Relaxed structures: P6222 NbSi2(10-10) on F-43m SiGe(110)

2 cells of NbSi2(10-10) on 3 of SiGe(110), with [0001] along [1-1-2]; the film is strained by +3.0% and +0.1% in the plane and −0.5% along its normal. The learned potential PET-MAD placed the film on the substrate, for up to three pairs of terminations. DFT then relaxed up to 6 Å on each side of the interface, with the rest of the substrate held and the rest of the film rigid, and the same atoms of each slab alone.

The interface (36 Ge, 6 H, 18 Nb and 72 Si atoms), relaxed in r2SCAN+rVV10:
132
Lattice="3.9106 5.5305 0 -7.8213 5.5305 0 0 0 50.4" pbc="T T F"
H 0.014 0.519 7.406
H -1.949 3.64 7.376
H 1.962 3.64 7.376
H -3.897 6.05 7.406
H 0.014 6.05 7.406
H -1.949 9.171 7.376
Si 0.007 1.399 8.613
Ge -1.948 2.748 8.629
Si -3.903 6.929 8.613
Si 0.007 6.929 8.613
Ge -5.858 8.278 8.629
Ge -1.948 8.278 8.629
Si -5.86 4.153 10.548
Si -1.95 4.153 10.548
Si 1.961 4.153 10.548
Ge -7.814 5.533 10.549
Ge -3.903 5.533 10.549
Ge 0.007 5.533 10.549
Si 0.003 1.384 12.501
Ge -1.952 2.767 12.503
Si -3.908 6.914 12.501
Si 0.003 6.914 12.501
Ge -5.862 8.297 12.503
Ge -1.952 8.297 12.503
Ge 0 0 14.457
Si -5.866 4.148 14.457
Si -1.955 4.148 14.457
Si 1.955 4.148 14.457
Ge -3.911 5.53 14.457
Ge 0 5.531 14.457
Si 0 1.383 16.412
Ge -1.955 2.765 16.412
Ge 1.955 2.765 16.412
Si -3.911 6.913 16.412
Si 0 6.913 16.412
Ge -1.955 8.296 16.412
Ge 0 0 18.368
Si -5.866 4.148 18.368
Si -1.955 4.148 18.368
Si 1.955 4.148 18.368
Ge -3.911 5.53 18.368
Ge 0 5.531 18.368
Si 0 1.383 20.323
Ge -1.955 2.765 20.323
Ge 1.955 2.765 20.323
Si -3.911 6.913 20.323
Si 0 6.913 20.323
Ge -1.955 8.296 20.323
Ge 0 0 22.278
Si -5.866 4.148 22.278
Si -1.955 4.148 22.278
Si 1.955 4.148 22.278
Ge -3.911 5.53 22.278
Ge 0 5.531 22.278
Si 0 1.383 24.234
Ge -1.955 2.765 24.234
Ge 1.955 2.765 24.234
Si -3.911 6.913 24.234
Si 0 6.913 24.234
Ge -1.955 8.296 24.234
Ge 0.015 5.462 26.095
Ge 0.003 0.027 26.236
Si -1.948 4.119 26.214
Si 1.976 4.129 26.225
Ge -3.923 5.502 26.181
Si -1.981 9.676 26.181
Si 0.01 6.977 27.892
Si -3.985 6.861 28.143
Ge -2.012 8.219 28.079
Ge -1.905 2.728 28.192
Si 0.059 1.34 28.28
Ge 1.963 2.838 28.267
Ge -0.137 5.803 29.862
Si -2.017 4.191 30.078
Si -1.901 9.402 30.13
Ge -4.002 5.529 30.169
Ge -7.633 5.452 30.314
Si 2.089 3.967 30.48
Nb -4.054 7.627 31.8
Nb -0.038 4.678 31.986
Si -6.301 6.45 32.28
Si -2.291 3.571 32.392
Si -1.776 8.632 32.428
Si 2.132 5.909 32.63
Si -2.034 6.179 32.949
Si 1.921 3.342 33.036
Nb -4.353 5.058 33.747
Nb -0.418 2.301 33.828
Nb 0.238 7.35 33.79
Nb -3.631 10.114 33.804
Si -4.005 7.569 34.553
Si -0.072 4.825 34.657
Si -2.335 3.641 35.194
Si 2.165 5.986 35.22
Si -6.219 6.412 35.167
Si -1.756 8.765 35.191
Nb -2.039 6.204 35.837
Nb 1.88 3.423 35.887
Si -0.452 2.319 36.503
Si -4.362 5.065 36.459
Si 0.285 7.331 36.483
Si -3.617 10.093 36.484
Si -0.088 4.824 37.198
Si -3.988 7.578 37.178
Nb -2.36 3.665 37.91
Nb 2.199 5.966 37.911
Nb -6.271 6.43 37.91
Nb -1.712 8.731 37.911
Si 1.874 3.432 38.678
Si -2.037 6.198 38.678
Si -0.35 2.268 39.291
Si -4.261 5.034 39.291
Si 0.186 7.364 39.294
Si -3.724 10.129 39.294
Nb -0.081 4.815 39.93
Nb -3.992 7.58 39.93
Si -2.438 3.663 40.543
Si 2.274 5.971 40.544
Si -6.349 6.429 40.543
Si -1.637 8.737 40.544
Si 1.871 3.433 41.354
Si -2.039 6.198 41.354
Nb -0.44 2.309 41.991
Nb -4.351 5.074 41.991
Nb 0.268 7.332 41.991
Nb -3.643 10.097 41.991
Si -0.085 4.818 42.662
Si -3.996 7.583 42.662
Si -2.342 3.935 43.04
Si 2.174 5.708 43.039
Si -6.253 6.701 43.04
Si -1.737 8.473 43.039

The strained slab of P6222 NbSi2(10-10) alone (18 Nb and 36 Si atoms), relaxed in r2SCAN+rVV10:
54
Lattice="3.9106 5.5305 0 -7.8213 5.5305 0 0 0 25.6" pbc="T T F"
Nb -0.077 4.759 7.265
Nb -3.988 7.525 7.265
Si -2.256 3.635 7.76
Si 2.1 5.884 7.76
Si -6.166 6.401 7.76
Si -1.81 8.649 7.76
Si 1.878 3.377 8.313
Si -2.033 6.142 8.313
Nb -0.387 2.219 9.052
Nb -4.297 4.985 9.051
Nb 0.231 7.3 9.052
Nb -3.68 10.066 9.052
Si -0.079 4.76 9.877
Si -3.99 7.525 9.877
Si -2.297 3.579 10.451
Si 2.141 5.941 10.451
Si -6.208 6.344 10.451
Si -1.77 8.706 10.451
Nb 1.876 3.378 11.138
Nb -2.035 6.143 11.138
Si -0.45 2.248 11.76
Si -4.361 5.013 11.76
Si 0.289 7.275 11.761
Si -3.622 10.04 11.761
Si -0.08 4.76 12.467
Si -3.991 7.526 12.467
Nb -2.361 3.611 13.184
Nb 2.198 5.912 13.185
Nb -6.272 6.376 13.184
Nb -1.713 8.677 13.185
Si 1.873 3.379 13.952
Si -2.038 6.144 13.952
Si -0.351 2.214 14.565
Si -4.262 4.98 14.565
Si 0.186 7.31 14.568
Si -3.725 10.075 14.568
Nb -0.082 4.761 15.204
Nb -3.993 7.526 15.204
Si -2.439 3.61 15.817
Si 2.273 5.918 15.818
Si -6.35 6.375 15.817
Si -1.637 8.683 15.818
Si 1.871 3.379 16.628
Si -2.04 6.144 16.628
Nb -0.441 2.255 17.265
Nb -4.351 5.02 17.265
Nb 0.267 7.278 17.265
Nb -3.644 10.043 17.265
Si -0.086 4.764 17.936
Si -3.997 7.529 17.936
Si -2.343 3.882 18.314
Si 2.173 5.654 18.313
Si -6.253 6.647 18.314
Si -1.737 8.419 18.313

The interface (36 Ge, 6 H, 18 Nb and 72 Si atoms), relaxed in r2SCAN+rVV10:
132
Lattice="3.9106 5.5305 0 -7.8213 5.5305 0 0 0 50.4" pbc="T T F"
H 0.014 0.519 7.39
H -1.949 3.64 7.361
H 1.962 3.64 7.361
H -3.897 6.05 7.39
H 0.014 6.05 7.39
H -1.949 9.171 7.361
Si 0.007 1.399 8.598
Ge -1.948 2.748 8.613
Si -3.903 6.929 8.598
Si 0.007 6.929 8.598
Ge -5.858 8.278 8.613
Ge -1.948 8.278 8.613
Si -5.86 4.153 10.532
Si -1.95 4.153 10.532
Si 1.961 4.153 10.532
Ge -7.814 5.533 10.533
Ge -3.903 5.533 10.533
Ge 0.007 5.533 10.533
Si 0.003 1.384 12.486
Ge -1.952 2.767 12.488
Si -3.908 6.914 12.486
Si 0.003 6.914 12.486
Ge -5.862 8.297 12.488
Ge -1.952 8.297 12.488
Ge 0 0 14.441
Si -5.866 4.148 14.441
Si -1.955 4.148 14.441
Si 1.955 4.148 14.441
Ge -3.911 5.53 14.441
Ge 0 5.531 14.441
Si 0 1.383 16.397
Ge -1.955 2.765 16.397
Ge 1.955 2.765 16.397
Si -3.911 6.913 16.397
Si 0 6.913 16.397
Ge -1.955 8.296 16.397
Ge 0 0 18.352
Si -5.866 4.148 18.352
Si -1.955 4.148 18.352
Si 1.955 4.148 18.352
Ge -3.911 5.53 18.352
Ge 0 5.531 18.352
Si 0 1.383 20.307
Ge -1.955 2.765 20.307
Ge 1.955 2.765 20.307
Si -3.911 6.913 20.307
Si 0 6.913 20.307
Ge -1.955 8.296 20.307
Ge 0 0 22.263
Si -5.866 4.148 22.263
Si -1.955 4.148 22.263
Si 1.955 4.148 22.263
Ge -3.911 5.53 22.263
Ge 0 5.531 22.263
Si 0 1.383 24.218
Ge -1.955 2.765 24.218
Ge 1.955 2.765 24.218
Si -3.911 6.913 24.218
Si 0 6.913 24.218
Ge -1.955 8.296 24.218
Si -1.956 4.162 26.137
Ge 0.003 5.506 26.107
Ge 0.005 0.011 26.237
Si 1.97 4.149 26.159
Ge -3.925 5.511 26.153
Si -1.974 9.664 26.242
Si 0.02 6.944 27.979
Ge -1.961 2.806 28.073
Si -3.944 6.841 28.126
Ge -5.839 8.283 28.091
Si -0.023 1.434 28.209
Ge -1.983 8.225 28.21
Ge -0.025 5.538 29.852
Si 1.977 4.198 29.997
Ge -3.989 5.349 30.006
Si -1.945 4.036 30.123
Ge -0.208 0.973 30.637
Si -1.805 8.789 30.631
Si -3.976 9.668 31.541
Si -0.06 7.243 31.552
Si 0.865 3 31.651
Si -3.088 6.783 31.704
Nb -5.672 5.484 32.215
Nb -1.634 2.677 32.334
Si -1.395 5.3 32.808
Si 1.986 5.735 33.031
Si -5.178 7.924 33.052
Si -1.853 8.582 33.173
Si -3.58 4.129 33.498
Si 0.275 1.277 33.643
Nb 0.606 3.853 34.211
Nb -3.293 6.626 34.297
Nb -0.037 7.086 34.254
Nb -3.943 9.849 34.273
Si -5.564 5.46 35.045
Si -1.673 2.725 35.051
Si -1.284 5.217 35.679
Si 1.87 5.728 35.691
Si -5.209 7.98 35.717
Si -2.042 8.49 35.743
Nb 0.294 1.324 36.35
Nb -3.62 4.09 36.335
Si 0.568 3.889 37.02
Si -3.343 6.655 37.02
Si 0.006 7.051 37.015
Si -3.904 9.816 37.015
Si -1.673 2.705 37.667
Si -5.583 5.47 37.667
Nb -1.345 5.238 38.407
Nb 1.916 5.704 38.407
Nb -5.255 8.003 38.407
Nb -1.995 8.47 38.407
Si 0.286 1.319 39.177
Si -3.624 4.084 39.177
Si 0.669 3.835 39.82
Si -3.242 6.6 39.82
Si -0.094 7.102 39.817
Si -4.005 9.867 39.817
Nb -1.668 2.705 40.411
Nb -5.578 5.47 40.411
Si -1.426 5.249 41.217
Si 2.002 5.682 41.211
Si -5.337 8.015 41.217
Si -1.909 8.447 41.211
Si 0.289 1.32 41.775
Si -3.622 4.085 41.775
Nb 0.54 3.883 42.436
Nb -3.37 6.648 42.436
Nb 0.039 7.051 42.433
Nb -3.872 9.816 42.433
Si -1.659 2.688 43.106
Si -5.57 5.453 43.106

The strained slab of P6222 NbSi2(10-10) alone (18 Nb and 36 Si atoms), relaxed in r2SCAN+rVV10:
54
Lattice="3.9106 5.5305 0 -7.8213 5.5305 0 0 0 25.6" pbc="T T F"
Si -3.376 9.011 6.956
Si 0.724 2.071 7.146
Si -3.412 6.445 7.089
Si 0.263 6.762 7.157
Nb -1.689 2.638 7.918
Nb -5.708 5.393 7.867
Si -1.438 5.301 8.178
Si -5.131 7.982 8.329
Si 1.878 5.655 8.565
Si -1.885 8.467 8.697
Si -3.651 4.012 9.003
Si 0.091 1.119 9.196
Nb 0.495 3.771 9.699
Nb -3.351 6.545 9.804
Nb -3.992 9.709 9.823
Nb -0.12 6.987 9.86
Si -1.751 2.622 10.585
Si -5.628 5.389 10.575
Si -1.356 5.098 11.198
Si 1.791 5.6 11.227
Si -5.298 7.876 11.207
Si -2.107 8.401 11.277
Nb 0.216 1.23 11.861
Nb -3.691 4 11.854
Si 0.495 3.786 12.541
Si -3.416 6.551 12.541
Si -0.067 6.947 12.537
Si -3.977 9.713 12.537
Si -1.745 2.601 13.189
Si -5.656 5.366 13.189
Nb -1.418 5.134 13.928
Nb 1.843 5.601 13.929
Nb -5.328 7.899 13.928
Nb -2.067 8.366 13.929
Si 0.214 1.215 14.698
Si -3.697 3.981 14.698
Si 0.596 3.731 15.341
Si -3.314 6.497 15.341
Si -0.167 6.999 15.338
Si -4.078 9.764 15.338
Nb -1.74 2.601 15.932
Nb -5.651 5.367 15.932
Si -1.499 5.146 16.738
Si 1.929 5.578 16.732
Si -5.409 7.911 16.738
Si -1.981 8.343 16.732
Si 0.216 1.216 17.296
Si -3.695 3.982 17.296
Nb 0.468 3.779 17.957
Nb -3.443 6.545 17.957
Nb -0.034 6.947 17.954
Nb -3.945 9.712 17.954
Si -1.732 2.584 18.627
Si -5.642 5.349 18.627

The interface (36 Ge, 6 H, 18 Nb and 72 Si atoms), relaxed in r2SCAN+rVV10:
132
Lattice="3.9106 5.5305 0 -7.8213 5.5305 0 0 0 50.4" pbc="T T F"
H 0.014 0.519 7.328
H -1.949 3.64 7.298
H 1.962 3.64 7.298
H -3.897 6.05 7.328
H 0.014 6.05 7.328
H -1.949 9.171 7.298
Si 0.007 1.399 8.535
Si -3.903 6.929 8.535
Si 0.007 6.929 8.535
Ge -1.948 2.748 8.551
Ge -5.858 8.278 8.551
Ge -1.948 8.278 8.551
Si -5.86 4.153 10.47
Si -1.95 4.153 10.47
Si 1.961 4.153 10.47
Ge -7.814 5.533 10.47
Ge -3.903 5.533 10.47
Ge 0.007 5.533 10.47
Si 0.003 1.384 12.423
Ge -1.952 2.767 12.425
Si -3.908 6.914 12.423
Si 0.003 6.914 12.423
Ge -5.862 8.297 12.425
Ge -1.952 8.297 12.425
Ge 0 0 14.379
Si -5.866 4.148 14.379
Si -1.955 4.148 14.379
Si 1.955 4.148 14.379
Ge -3.911 5.53 14.379
Ge 0 5.531 14.379
Si 0 1.383 16.334
Ge -1.955 2.765 16.334
Ge 1.955 2.765 16.334
Si -3.911 6.913 16.334
Si 0 6.913 16.334
Ge -1.955 8.296 16.334
Ge 0 0 18.29
Si -5.866 4.148 18.29
Si -1.955 4.148 18.29
Si 1.955 4.148 18.29
Ge -3.911 5.53 18.29
Ge 0 5.531 18.29
Si 0 1.383 20.245
Ge -1.955 2.765 20.245
Ge 1.955 2.765 20.245
Si -3.911 6.913 20.245
Si 0 6.913 20.245
Ge -1.955 8.296 20.245
Ge 0 0 22.2
Si -5.866 4.148 22.2
Si -1.955 4.148 22.2
Si 1.955 4.148 22.2
Ge -3.911 5.53 22.2
Ge 0 5.531 22.2
Si 0 1.383 24.156
Ge -1.955 2.765 24.156
Ge 1.955 2.765 24.156
Si -3.911 6.913 24.156
Si 0 6.913 24.156
Ge -1.955 8.296 24.156
Si -1.946 4.17 26.091
Si 1.949 4.162 26.102
Ge -3.918 5.542 26.143
Ge 0.012 5.543 26.121
Si -1.943 9.665 26.095
Ge -3.901 11.049 26.101
Ge -1.914 2.766 28.01
Ge -1.946 8.238 28.006
Si 0.006 1.353 28.065
Ge 1.926 2.787 28.053
Si -3.955 6.928 28.123
Si 0.065 6.927 28.086
Si -1.964 4.334 29.778
Si -1.908 9.582 29.94
Ge -3.865 10.947 29.982
Ge -0.002 5.659 30.146
Si 2.01 3.889 30.23
Ge -3.976 5.647 30.165
Si -5.745 7.512 31.803
Si -2.39 8.225 31.813
Si -1.925 4.155 32.052
Si -0.114 0.869 32.237
Si 1.498 5.516 32.181
Si -4.174 3.547 32.681
Nb -3.751 6.157 32.999
Nb -0.622 6.513 33.119
Nb -4.489 9.355 33.18
Nb 0.15 3.299 33.295
Si -6.049 4.931 33.822
Si -2.206 2.211 33.881
Si -1.786 4.695 34.624
Si -5.671 7.429 34.56
Si -2.568 7.983 34.568
Si 1.361 5.179 34.654
Nb -0.203 0.821 35.167
Nb -4.135 3.543 35.289
Si 0.061 3.346 35.921
Si -3.845 6.119 35.874
Si -0.505 6.538 35.892
Si -4.42 9.307 35.881
Si -2.17 2.168 36.543
Si -6.1 4.959 36.517
Nb -1.847 4.713 37.289
Nb 1.414 5.179 37.288
Nb -5.758 7.479 37.289
Nb -2.496 7.944 37.288
Si -0.216 0.798 38.039
Si -4.127 3.563 38.039
Si 0.162 3.297 38.699
Si -3.749 6.062 38.699
Si -0.594 6.592 38.694
Si -4.504 9.357 38.694
Nb -2.172 2.18 39.314
Nb -6.083 4.946 39.314
Si -1.878 4.74 40.016
Si 1.45 5.147 40.008
Si -5.789 7.505 40.016
Si -2.461 7.912 40.008
Si -0.218 0.797 40.582
Si -4.129 3.562 40.582
Nb 0.109 3.312 41.39
Nb -3.802 6.077 41.39
Nb -0.537 6.58 41.387
Nb -4.448 9.346 41.387
Si -2.17 2.177 42.155
Si -6.081 4.942 42.155
Si -1.923 4.722 42.726
Si 1.497 5.172 42.723
Si -5.834 7.487 42.726
Si -2.414 7.937 42.723
Nb -0.215 0.799 43.187
Nb -4.125 3.564 43.187

The strained slab of P6222 NbSi2(10-10) alone (18 Nb and 36 Si atoms), relaxed in r2SCAN+rVV10:
54
Lattice="3.9106 5.5305 0 -7.8213 5.5305 0 0 0 25.6" pbc="T T F"
Si -1.883 4.46 7.237
Si 1.498 5.456 7.238
Si -5.794 7.225 7.237
Si -2.412 8.222 7.238
Si -0.192 0.81 7.715
Si -4.103 3.575 7.715
Nb 0.162 3.344 8.3
Nb -3.749 6.11 8.3
Nb -0.547 6.571 8.3
Nb -4.458 9.336 8.3
Si -2.148 2.192 9.036
Si -6.059 4.957 9.036
Si -1.768 4.7 9.739
Si 1.383 5.214 9.738
Si -5.679 7.466 9.739
Si -2.527 7.979 9.738
Nb -0.193 0.81 10.401
Nb -4.103 3.575 10.401
Si 0.088 3.361 11.005
Si -3.823 6.126 11.005
Si -0.473 6.554 11.004
Si -4.383 9.319 11.004
Si -2.148 2.192 11.678
Si -6.059 4.958 11.678
Nb -1.823 4.725 12.419
Nb 1.438 5.19 12.418
Nb -5.734 7.49 12.419
Nb -2.473 7.955 12.418
Si -0.192 0.81 13.168
Si -4.103 3.575 13.168
Si 0.186 3.309 13.829
Si -3.725 6.074 13.829
Si -0.57 6.603 13.824
Si -4.48 9.369 13.824
Nb -2.148 2.192 14.444
Nb -6.059 4.957 14.444
Si -1.854 4.752 15.146
Si 1.474 5.158 15.138
Si -5.765 7.517 15.146
Si -2.437 7.923 15.138
Si -0.194 0.808 15.712
Si -4.105 3.574 15.712
Nb 0.133 3.324 16.52
Nb -3.778 6.089 16.52
Nb -0.514 6.592 16.516
Nb -4.424 9.357 16.516
Si -2.147 2.188 17.285
Si -6.057 4.954 17.285
Si -1.899 4.734 17.856
Si 1.52 5.184 17.853
Si -5.81 7.499 17.856
Si -2.39 7.949 17.853
Nb -0.191 0.81 18.317
Nb -4.101 3.576 18.317
